Relaxed point defects in BaCH4 (Pnma)

Each is one defect in a periodic cell, named by the atoms that it adds and removes. Nearby atoms may have rearranged, and its site needn't be the most stable one. Unless it was free, the lattice is the bulk crystal's, which may come from another functional.

One Ba vacancy (Ba19C20H80), relaxed in r2SCAN:
119
Lattice="0 -4.0925 -8.0794 0 -8.1849 4.0397 -17.9276 0 0" pbc="T T T"
H -14.098 -4.675 -7.647
C -5.908 -5.147 -7.212
C -14.91 -5.233 -7.148
Ba -10.611 -5.111 -7.074
Ba -1.694 -5.248 -6.973
H -5.417 -6.081 -6.884
H -14.365 -6.127 -6.795
H -5.314 -4.377 -6.69
H -3.439 -7.282 -6.277
H -15.127 -4.64 -6.242
H -12.611 -7.853 -5.456
H -12.625 -3.761 -5.477
C -2.938 -2.978 -5.251
C -3.108 -7.3 -5.222
H -12.53 -6.158 -5.234
H -8.976 -9.198 -5.057
H -8.971 -5.106 -5.061
Ba -7.381 -7.139 -5.046
H -0.15 -5.241 -5.031
Ba -7.394 -3.057 -5.042
Ba -16.235 -7.07 -4.938
C -12.02 -7.088 -4.924
C -12.019 -3.016 -4.929
H -17.922 -9.352 -4.811
H -3.847 -7.994 -4.785
H -3.459 -6.325 -4.836
H -3.231 -3.909 -4.732
H -3.79 -10.603 -4.543
H -5.58 -9.191 -4.199
H -5.501 -5.033 -4.225
H -12.437 -11.302 -3.911
H -12.398 -7.2 -3.889
H -12.459 -3.119 -3.915
H -14.061 -9.592 -3.701
H -14.191 -5.688 -3.477
H -15.254 -4.317 -3.461
C -5.898 -5.154 -3.198
C -5.9 -9.235 -3.141
Ba -1.893 -9.072 -3.093
C -14.801 -9.043 -3.095
Ba -10.619 -5.1 -3.057
H -8.991 -11.245 -3.034
Ba -10.623 -9.208 -3.046
H -8.994 -7.157 -3.033
H -8.991 -3.056 -3.024
H -14.258 -8.107 -2.88
H -5.437 -6.114 -2.898
C -14.987 -5.213 -2.876
Ba -1.364 -5.063 -2.884
H -0.092 -2.871 -2.927
H -5.402 -2.027 -2.872
H -5.39 -10.147 -2.783
H -0.017 -7.329 -2.805
H -5.307 -8.428 -2.678
H -5.295 -4.425 -2.63
H -3.451 -11.283 -2.186
H -17.231 -10.153 -2.101
H -14.817 -9.603 -2.144
H -3.407 -6.912 -2.056
H -3.362 -3.147 -2.145
H -14.232 -1.307 -2.07
H -14.411 -4.84 -2.009
H -17.605 -10.615 -1.633
H -12.639 -3.662 -1.479
H -12.616 -7.884 -1.369
H -12.521 -10.267 -1.211
H -12.592 -6.168 -1.245
C -3.025 -7.189 -1.052
C -3.029 -3.098 -1.089
Ba -16.221 -2.948 -1.064
H -12.459 -2.003 -1.1
H -8.992 -9.192 -1.024
Ba -7.392 -7.149 -1.012
H -8.975 -5.099 -1.038
Ba -7.378 -3.057 -1.013
H -8.987 -1.018 -1.032
Ba -16.002 -7.179 -0.923
C -12.047 -7.065 -0.898
H -17.739 -5.134 -0.921
C -12.025 -2.99 -0.855
H -3.588 -8.119 -0.848
H -0.042 -0.822 -0.82
H -3.589 -10.42 -0.719
H -3.421 -4.05 -0.689
H -3.743 -2.367 -0.667
H -3.559 -6.464 -0.415
H -5.549 -9.155 -0.176
H -5.562 -5.075 -0.177
H -5.544 -0.962 -0.173
H -12.38 -7.129 0.154
H -12.451 -3.158 0.153
H -14.283 -4.515 0.424
H -15.142 -9.89 0.528
H -14.037 -8.556 0.554
C -5.891 -9.266 0.871
C -5.948 -5.177 0.856
Ba -10.635 -9.22 0.985
H -17.833 -7.316 0.987
H -9.001 -7.171 1.004
H -14.279 -6.126 1.022
Ba -10.588 -5.097 0.985
H -17.902 -3.064 1.039
H -8.974 -3.053 1.011
C -14.82 -5.168 1.132
Ba -1.378 -5.19 1.081
Ba -1.696 -9.149 1.185
C -14.825 -9.039 1.157
H -5.464 -6.119 1.173
H -5.285 -8.509 1.397
H -5.348 -4.422 1.391
H -3.44 -7.006 1.94
H -14.449 -4.823 2.111
H -12.666 -7.85 2.591
H -12.502 -6.159 2.818
Ba -7.397 -7.163 3.025
C -3.101 -7.168 2.981
Ba -16.01 -7.149 3.14
C -12.05 -7.116 3.136
H -3.529 -8.163 3.206
